Relaxed structures: In0.8125Al0.1875As/In0.8125Al0.1875As0.0625P0.9375 on In0.75Al0.25As(001)

Each layer is strained to the substrate's lattice, and an alloy is one quasirandom cell.

Bulk In0.8125Al0.1875As, strained in its (001) plane (In0.8125Al0.1875As), relaxed in r2SCAN+rVV10:
{"group": "C2", "cell": {"a": 11.962, "b": 11.962, "c": 12.059, "beta": 90.0}, "sites": [["Al", "2a", 0, 0.7457, 0], ["Al", "4c", 0, 0.5022, 0.2475], ["As", "4c", 0.1128, 0.6249, 0.8752], ["As", "4c", 0.1189, 0.619, 0.3673], ["As", "4c", 0.1192, 0.3811, 0.1325], ["As", "4c", 0.1196, 0.382, 0.6349], ["As", "4c", 0.12, 0.8681, 0.1151], ["As", "4c", 0.1253, 0.1255, 0.8773], ["As", "4c", 0.1256, 0.8744, 0.6229], ["As", "4c", 0.126, 0.1251, 0.3749], ["In", "2a", 0, 0.2548, 0], ["In", "2b", 0, 0.2549, 0.5], ["In", "2b", 0, 0.7454, 0.5], ["In", "4c", 0.0006, 0.9974, 0.2475], ["In", "4c", 0.2455, 0.5002, 0.5004], ["In", "4c", 0.2457, 0.4999, 0.9997], ["In", "4c", 0.2477, 0.7496, 0.7525], ["In", "4c", 0.248, 0.7504, 0.2477]]}

Bulk In0.8125Al0.1875As0.0625P0.9375, strained in its (001) plane (3 Al, 1 As, 13 In and 15 P atoms), relaxed in r2SCAN+rVV10:
32
Lattice="8.4584 0 0 0 8.4584 0 0 0 11.2426" pbc="T T T"
In 0.039 4.267 0.702
In 4.19 4.27 0.684
In 0.036 8.42 0.709
In 4.188 8.412 0.689
P 6.337 4.245 2.067
P 6.344 8.439 2.096
P 2.122 4.337 2.19
P 2.11 8.344 2.217
In 2.135 2.126 3.513
In 6.325 2.128 3.506
Al 2.104 6.323 3.54
In 6.361 6.325 3.535
P 4.128 6.342 4.829
P 0.105 6.24 4.912
P 4.222 2.113 4.954
As 0.011 2.215 5.04
In 4.194 4.27 6.327
In 4.19 8.416 6.326
Al 0.036 4.314 6.36
In 0.037 8.378 6.355
P 6.441 4.254 7.625
P 2.018 4.344 7.743
P 6.336 8.447 7.711
P 2.12 8.352 7.831
In 2.096 2.136 9.112
In 6.364 2.139 9.106
Al 2.1 6.33 9.116
In 6.354 6.329 9.115
P 4.122 6.33 10.417
P 4.22 2.122 10.535
P 0.104 6.345 10.45
P 0.01 2.114 10.569

A superlattice of the two layers (9 Al, 26 As, 39 In and 22 P atoms), relaxed in r2SCAN:
96
Lattice="8.4584 0 0 0 8.4584 0 0 0 34.9519" pbc="T T T"
Al 4.231 4.272 0.72
In 4.234 8.419 0.742
In 8.449 4.316 0.769
In 8.449 8.372 0.816
As 2.226 4.242 2.149
As 6.226 4.364 2.209
As 6.309 8.331 2.348
As 2.142 8.451 2.293
In 2.157 2.163 3.738
In 6.305 2.157 3.691
In 2.165 6.301 3.765
Al 6.295 6.304 3.752
As 8.357 6.327 5.124
As 8.449 2.122 5.198
As 4.244 2.217 5.32
As 4.336 6.239 5.267
Al 4.25 4.239 6.722
In 8.441 4.244 6.716
In 4.247 8.445 6.725
In 8.437 8.436 6.714
As 2.218 4.239 8.13
As 6.242 4.227 8.161
As 6.335 0 8.286
As 2.121 8.453 8.253
In 2.158 2.159 9.758
In 6.307 2.157 9.765
In 2.158 6.304 9.755
In 6.304 6.3 9.761
As 0 6.317 11.237
As 8.452 2.137 11.256
As 4.243 2.22 11.386
As 4.232 6.236 11.369
Al 4.249 4.24 12.817
In 8.434 4.238 12.817
In 4.252 8.448 12.802
In 8.429 8.446 12.761
As 2.216 4.222 14.206
As 2.1 0.006 14.272
As 6.239 4.313 14.308
As 6.352 8.371 14.376
In 2.135 2.13 15.786
In 6.322 2.128 15.822
In 2.128 6.327 15.766
Al 6.327 6.329 15.761
As 8.354 6.322 17.174
As 4.332 6.355 17.207
As 0.019 2.125 17.32
As 4.208 2.097 17.373
In 0 4.272 18.811
In 4.224 4.283 18.811
In 0.001 8.406 18.789
In 4.227 8.395 18.86
P 6.34 4.229 20.232
P 2.115 4.361 20.268
P 2.088 8.319 20.302
P 6.367 8.449 20.266
In 2.126 2.126 21.59
In 6.332 2.126 21.675
Al 2.097 6.32 21.655
In 6.369 6.322 21.678
P 4.12 6.343 22.95
P 0.113 6.236 23.044
P 4.197 2.111 23.07
As 0.035 2.217 23.168
In 4.184 4.269 24.447
In 4.18 8.416 24.45
Al 0.043 4.314 24.487
In 0.044 8.377 24.479
P 6.443 4.253 25.742
P 6.337 8.449 25.829
P 2.013 4.346 25.873
P 2.118 8.352 25.963
In 2.09 2.138 27.238
In 6.371 2.14 27.229
Al 2.095 6.331 27.242
In 6.362 6.329 27.237
P 4.12 6.323 28.525
P 4.22 2.133 28.644
P 0.109 6.353 28.591
P 0.012 2.109 28.709
In 4.182 4.273 30.049
In 4.184 8.413 30.014
In 0.048 4.268 30.079
In 0.048 8.422 30.114
P 6.333 4.257 31.421
P 6.307 8.435 31.442
P 2.126 4.332 31.58
P 2.159 8.356 31.598
In 6.278 2.13 32.831
In 2.177 2.127 32.929
Al 2.141 6.331 32.915
In 6.32 6.333 32.894
P 0.1 6.358 34.194
As 8.422 2.1 34.327
P 4.132 6.243 34.285
P 4.265 2.217 34.41
